Relaxed structures: Mg6TiO8

The amount of Ga in Mg6TiO8 was varied, by putting it in place of one Mg atom in cells of 60 and 15 atoms. In each cell the atoms and the lattice relaxed.

Mg6TiO8 (Fm-3m), relaxed in rSCAN (VASP):
{"group": "Fm-3m", "cell": {"a": 8.396}, "sites": [["Mg", "24d", 0, 0.25, 0.25], ["O", "8c", 0.25, 0.25, 0.25], ["O", "24e", 0, 0, 0.2324], ["Ti", "4a", 0, 0, 0]]}

Ga substituting for Mg in Mg6TiO8 (Fm-3m), 4.17% Ga, spin-polarized, relaxed in r2SCAN (our DFT code):
{"group": "Cmmm", "cell": {"a": 11.903, "b": 11.922, "c": 8.423}, "sites": [["Ga", "2b", 0, 0.5, 0], ["Mg", "2a", 0, 0, 0], ["Mg", "2c", 0, 0.5, 0.5], ["Mg", "2d", 0, 0, 0.5], ["Mg", "4e", 0.25, 0.25, 0], ["Mg", "4f", 0.25, 0.25, 0.5], ["Mg", "16r", 0.1248, 0.1249, 0.2494], ["Mg", "16r", 0.1256, 0.3744, 0.2508], ["O", "4k", 0, 0, 0.2499], ["O", "4l", 0, 0.5, 0.245], ["O", "8m", 0.25, 0.25, 0.2487], ["O", "8n", 0, 0.2504, 0.2684], ["O", "8o", 0.2491, 0.5, 0.2322], ["O", "8p", 0.1261, 0.3861, 0], ["O", "8p", 0.1337, 0.1182, 0], ["O", "8q", 0.116, 0.3673, 0.5], ["O", "8q", 0.1166, 0.134, 0.5], ["Ti", "4g", 0.2489, 0, 0], ["Ti", "4j", 0, 0.2495, 0.5]]}

Ga substituting for Mg in Mg6TiO8 (Fm-3m), 4.17% Ga, spin-polarized, relaxed in HSE06 (our DFT code):
{"group": "Cmmm", "cell": {"a": 11.899, "b": 11.915, "c": 8.424}, "sites": [["Ga", "2b", 0, 0.5, 0], ["Mg", "2a", 0, 0, 0], ["Mg", "2c", 0, 0.5, 0.5], ["Mg", "2d", 0, 0, 0.5], ["Mg", "4e", 0.25, 0.25, 0], ["Mg", "4f", 0.25, 0.25, 0.5], ["Mg", "16r", 0.1248, 0.1249, 0.2484], ["Mg", "16r", 0.1256, 0.3745, 0.2505], ["O", "4k", 0, 0, 0.2505], ["O", "4l", 0, 0.5, 0.2457], ["O", "8m", 0.25, 0.25, 0.249], ["O", "8n", 0, 0.2504, 0.2698], ["O", "8o", 0.2491, 0.5, 0.2319], ["O", "8p", 0.1259, 0.3864, 0], ["O", "8p", 0.1337, 0.1182, 0], ["O", "8q", 0.1152, 0.3664, 0.5], ["O", "8q", 0.1157, 0.135, 0.5], ["Ti", "4g", 0.2495, 0, 0], ["Ti", "4j", 0, 0.2493, 0.5]]}

Ga substituting for Mg in Mg6TiO8 (Fm-3m), 16.7% Ga, spin-polarized, relaxed in r2SCAN (our DFT code):
{"group": "Immm", "cell": {"a": 5.932, "b": 5.962, "c": 8.45}, "sites": [["Ga", "2d", 0, 0.5, 0], ["Mg", "2b", 0, 0.5, 0.5], ["Mg", "8k", 0.25, 0.25, 0.25], ["O", "4i", 0, 0, 0.2319], ["O", "4j", 0, 0.5, 0.2522], ["O", "8n", 0.2314, 0.2527, 0], ["Ti", "2a", 0, 0, 0]]}

Ga substituting for Mg in Mg6TiO8 (Fm-3m), 16.7% Ga, spin-polarized, relaxed in PBEsol (our DFT code) (doubtful):
{"group": "Immm", "cell": {"a": 5.94, "b": 6.023, "c": 8.531}, "sites": [["Ga", "2d", 0, 0.5, 0], ["Mg", "2b", 0, 0.5, 0.5], ["Mg", "8k", 0.25, 0.25, 0.25], ["O", "4i", 0, 0, 0.2304], ["O", "4j", 0, 0.5, 0.2567], ["O", "8n", 0.2286, 0.2415, 0], ["Ti", "2a", 0, 0, 0]]}

Ga substituting for Mg in Mg6TiO8 (Fm-3m), 16.7% Ga, spin-polarized, relaxed in rSCAN (VASP):
{"group": "Immm", "cell": {"a": 5.911, "b": 5.951, "c": 8.424}, "sites": [["Ga", "2d", 0, 0.5, 0], ["Mg", "2b", 0, 0.5, 0.5], ["Mg", "8k", 0.25, 0.25, 0.25], ["O", "4i", 0, 0, 0.2324], ["O", "4j", 0, 0.5, 0.2522], ["O", "8n", 0.2325, 0.2519, 0], ["Ti", "2a", 0, 0, 0]]}
